Relaxed surfaces of Ta5AlSb2 (I4/mcm)

Miller indices refer to the conventional cell with roughly a = 10.5 Å, c = 5.2 Å. A slab's termination, or an adsorbate's site, needn't be the most stable one. Unless it was free, the lattice is the bulk crystal's, which may come from another functional.

A (100) slab (4 Al, 8 Sb and 20 Ta atoms), relaxed in r2SCAN+rVV10:
32
Lattice="5.2258 0 0 0 10.4877 0 0 0 24.7874" pbc="T T F"
Ta 0 0.737 7.915
Sb 0 3.527 7.859
Sb 2.613 6.961 7.859
Ta 2.613 9.751 7.915
Ta 2.613 2.116 8.894
Ta 0 8.372 8.894
Ta 1.306 5.244 9.778
Ta 3.919 5.244 9.778
Al 1.306 0 10.058
Al 3.919 0 10.058
Ta 0 2.309 10.501
Ta 2.613 8.179 10.501
Sb 2.613 3.348 11.44
Sb 0 7.14 11.44
Ta 2.613 0.699 12.307
Ta 0 9.788 12.307
Ta 0 4.544 12.481
Ta 2.613 5.943 12.481
Sb 0 1.896 13.348
Sb 2.613 8.592 13.348
Ta 2.613 2.935 14.286
Ta 0 7.552 14.286
Al 1.306 5.244 14.729
Al 3.919 5.244 14.729
Ta 1.306 0 15.01
Ta 3.919 0 15.01
Ta 0 3.128 15.894
Ta 2.613 7.36 15.894
Sb 2.613 1.717 16.929
Ta 2.613 4.507 16.873
Ta 0 5.981 16.873
Sb 0 8.77 16.929

A (110) slab (4 Al, 8 Sb and 20 Ta atoms), relaxed in r2SCAN+rVV10 with the first 11 atoms held:
32
Lattice="5.2258 0 0 2.6129 7.4159 0 0 0 28.196" pbc="T T F"
Ta 5.226 1.111 11.794
Ta 5.226 6.305 11.794
Sb 2.613 1.195 13.33
Ta 1.306 3.708 13.33
Ta 3.919 3.708 13.33
Sb 2.613 6.221 13.33
Ta 5.226 1.111 14.866
Ta 5.226 6.305 14.866
Sb 5.226 3.708 15.843
Ta 2.613 2.172 15.927
Ta 2.613 5.244 15.927
Ta 2.613 0.738 7.627
Ta 2.613 6.678 7.627
Sb 2.613 3.708 8.001
Ta 5.226 1.979 8.543
Ta 5.226 5.437 8.543
Al 1.306 0 9.775
Al 3.919 0 9.775
Ta 2.613 2.232 10.604
Ta 2.613 5.184 10.604
Sb 5.226 3.708 10.76
Al 1.306 0 17.076
Al 3.919 0 17.076
Sb 2.613 3.708 18.119
Ta 5.226 2.148 18.179
Ta 5.226 5.268 18.179
Ta 2.613 1.114 19.301
Ta 2.613 6.302 19.301
Ta 1.32 3.708 20.479
Ta 3.905 3.708 20.479
Sb 5.226 1.233 20.975
Sb 5.226 6.183 20.975

A (101) slab (6 Al, 12 Sb and 30 Ta atoms), relaxed in r2SCAN+rVV10:
48
Lattice="7.8628 0 0 0.8683 7.8147 0 0 0 28.2629" pbc="T T F"
Sb 4.153 6.072 7.646
Sb 6.046 0.808 7.861
Al 2.158 1.97 8.113
Ta 1.818 4.613 8.192
Ta 6.946 5.816 8.206
Ta 4.566 3.359 8.411
Ta 1.576 7.393 8.68
Ta 7.549 2.843 9.155
Ta 3.724 0.276 9.733
Ta 5.469 5.144 10.352
Ta 2.735 3.468 10.523
Sb 8.296 5.142 10.528
Al 1.296 1.224 10.649
Ta 6.668 0.002 10.733
Sb 5.211 2.328 11.032
Ta 2.769 6.455 11.262
Ta 7.663 2.913 12.225
Sb 5.224 7.06 12.489
Al 0.433 0.337 12.935
Ta 2.907 1.569 12.861
Ta 4.826 4.336 12.953
Ta 7.663 5.862 13.188
Sb 2.036 4.192 13.316
Ta 5.808 1.253 13.797
Ta 2.923 6.562 14.466
Sb 6.695 3.623 14.947
Ta 1.068 1.953 15.075
Ta 3.905 3.479 15.31
Al 8.298 7.478 15.328
Ta 5.824 6.246 15.401
Sb 3.507 0.755 15.774
Ta 1.068 4.902 16.038
Ta 5.962 1.36 17.001
Sb 3.52 5.487 17.231
Ta 2.063 7.813 17.53
Al 7.435 6.59 17.614
Sb 0.435 2.673 17.735
Ta 5.996 4.346 17.74
Ta 3.262 2.671 17.911
Ta 5.008 7.538 18.53
Ta 1.182 4.972 19.108
Ta 7.155 0.421 19.583
Ta 4.165 4.455 19.852
Ta 1.785 1.998 20.057
Ta 6.913 3.202 20.071
Al 6.573 5.845 20.15
Sb 2.685 7.007 20.402
Sb 4.578 1.743 20.617

A (211) slab (6 Al, 12 Sb and 30 Ta atoms), relaxed in r2SCAN+rVV10:
48
Lattice="7.8628 0 0 -2.6049 10.4717 0 0 0 24.8248" pbc="T T F"
Ta 5.964 4.226 7.806
Sb 2.828 8.196 7.82
Al -0.018 6.07 7.896
Ta 5.37 7.107 7.96
Ta -0.059 8.836 8.009
Sb 2.092 1.234 8.144
Ta 4.773 0.249 8.583
Sb 3.408 5.086 8.582
Sb 6.874 1.975 9.008
Ta 5.234 9.738 8.99
Ta 0.947 3.964 9.22
Ta 4.105 2.569 9.8
Al -1.149 7.744 10.099
Ta 5.96 5.167 10.181
Ta 1.328 6.705 10.234
Ta 0.26 10.028 10.481
Ta 4.026 7.449 10.686
Ta 0.981 1.767 11.048
Ta 5.838 0.276 11.081
Ta 3.053 4.402 11.438
Al -2.202 9.548 11.615
Sb 0.29 4.615 11.926
Ta 5.908 2.941 12.116
Sb 1.871 8.685 12.341
Sb 3.387 1.787 12.484
Ta -0.65 7.531 12.708
Sb 4.968 5.857 12.899
Al 7.459 0.923 13.209
Ta 2.205 6.07 13.387
Ta -0.58 10.195 13.744
Ta 4.277 8.705 13.777
Ta 1.232 3.022 14.139
Ta 4.998 0.444 14.344
Ta 3.93 3.767 14.591
Ta -0.703 5.304 14.644
Al 6.407 2.727 14.725
Ta 1.153 7.903 15.024
Ta 4.311 6.508 15.605
Ta 0.024 0.734 15.835
Sb -1.616 8.497 15.817
Sb 1.85 5.386 16.243
Ta 0.485 10.223 16.242
Sb 3.165 9.238 16.681
Ta 5.317 1.636 16.816
Ta -0.112 3.365 16.865
Al 5.276 4.402 16.929
Sb 2.43 2.276 17.004
Ta -0.706 6.246 17.019

A (110) slab (16 Al, 32 Sb and 80 Ta atoms), relaxed in r2SCAN+rVV10:
128
Lattice="10.7908 0 0 4.3939 14.3657 0 0 0 29.7319" pbc="T T F"
Sb 8.63 9.855 7.234
Sb 4.636 2.772 7.296
Sb 12.386 13.228 7.306
Sb 5.436 13.666 7.263
Ta 8.083 12.682 7.676
Sb 9.363 3.629 7.943
Ta 5.725 0.288 7.971
Ta 6.113 10.98 8.002
Ta 10.166 0.786 9.044
Ta 2.644 1.156 9.048
Ta 10.653 11.403 9.011
Ta 14.129 11.913 9.037
Ta 6.179 4.755 9.086
Ta 7.097 7.897 9.087
Ta 3.23 4.213 9.183
Ta 10.03 8.376 9.168
Sb 12.024 6.291 9.535
Sb 4.658 9.434 9.642
Ta 7.907 2.438 9.977
Ta 11.324 3.287 10.031
Ta 8.963 5.742 9.975
Ta 8 10.512 10.022
Ta 5.908 12.819 10.026
Ta 11.893 14.077 10.042
Ta 5.178 2.069 10.093
Ta 12.651 9.193 10.108
Sb 8.888 13.485 10.097
Ta 4.193 6.737 10.156
Al 0.988 0.873 11.222
Al 6.621 6.288 11.24
Al 12.362 11.647 11.159
Al 14.287 13.45 11.225
Al 2.836 2.683 11.302
Al 8.497 8.109 11.319
Al 10.37 9.933 11.286
Al 4.757 4.444 11.359
Ta 10.996 7.386 12.136
Ta 9.313 1.606 12.188
Ta 7.229 3.791 12.246
Sb 10.094 4.475 12.226
Ta 2.246 5.199 12.16
Ta 6.014 8.788 12.226
Ta 4.016 10.931 12.203
Ta 3.411 0.235 12.345
Sb 6.443 0.948 12.317
Sb 3.086 8.08 12.333
Sb 6.904 11.619 12.336
Ta 9.94 12.367 12.356
Ta 12.151 9.985 13.342
Ta 12.521 13.332 13.333
Ta 1.118 2.637 13.368
Ta 4.556 2.715 13.423
Ta 4.888 6.268 13.371
Ta 8.376 6.366 13.363
Ta 8.707 9.812 13.423
Ta 5.205 13.535 13.373
Ta 5.398 0 14.839
Sb 9.972 0.881 14.793
Ta 9.203 3.603 14.849
Sb 6.511 4.517 14.796
Ta 11.077 5.379 14.815
Sb 10.336 8.09 14.844
Sb 2.717 0.914 14.939
Ta 7.291 1.796 14.893
Sb 2.948 4.49 14.855
Ta 2.203 7.194 14.877
Sb 6.747 8.071 14.887
Ta 4.089 8.968 14.855
Ta 6.006 10.782 14.917
Sb 10.572 11.644 14.936
Sb 14.135 11.672 14.877
Ta 7.879 12.558 14.883
Ta 8.376 6.349 16.309
Ta 12.527 13.447 16.309
Ta 1.087 2.627 16.359
Ta 4.562 2.829 16.399
Ta 4.932 6.176 16.389
Ta 8.707 9.795 16.369
Ta 12.194 9.894 16.361
Ta 5.174 13.525 16.364
Sb 6.246 0.848 17.414
Ta 9.278 1.561 17.387
Ta 7.143 3.795 17.376
Sb 10.179 4.542 17.396
Sb 3.206 8.082 17.399
Ta 3.376 0.19 17.544
Ta 2.276 5.23 17.529
Ta 11.069 7.373 17.506
Sb 6.989 11.687 17.506
Ta 9.854 12.371 17.485
Ta 6.087 8.775 17.596
Ta 4.046 10.962 17.572
Al 6.713 6.228 18.446
Al 8.585 8.052 18.413
Al 12.326 11.717 18.373
Al 14.246 13.479 18.43
Al 0.91 0.923 18.51
Al 2.796 2.711 18.507
Al 10.462 9.873 18.492
Al 4.721 4.515 18.572
Sb 8.195 2.676 19.635
Ta 4.432 6.969 19.624
Ta 12.89 9.424 19.576
Ta 11.904 14.092 19.639
Ta 5.19 2.084 19.69
Ta 11.174 3.343 19.706
Ta 9.082 5.65 19.71
Ta 5.759 12.875 19.701
Ta 8.12 10.42 19.757
Ta 9.176 13.724 19.755
Sb 12.425 6.727 20.089
Sb 5.059 9.87 20.197
Ta 13.853 11.949 20.549
Ta 7.053 7.786 20.564
Ta 9.986 8.264 20.645
Ta 10.904 11.407 20.646
Ta 10.045 0.639 20.684
Ta 2.523 1.01 20.687
Ta 2.953 4.249 20.695
Ta 6.43 4.758 20.721
Ta 10.97 5.181 21.73
Ta 6.964 1.507 21.761
Sb 7.72 12.532 21.789
Ta 9 3.479 22.056
Sb 4.697 2.933 22.426
Sb 12.447 13.39 22.436
Sb 0.856 2.495 22.469
Sb 8.452 6.306 22.498
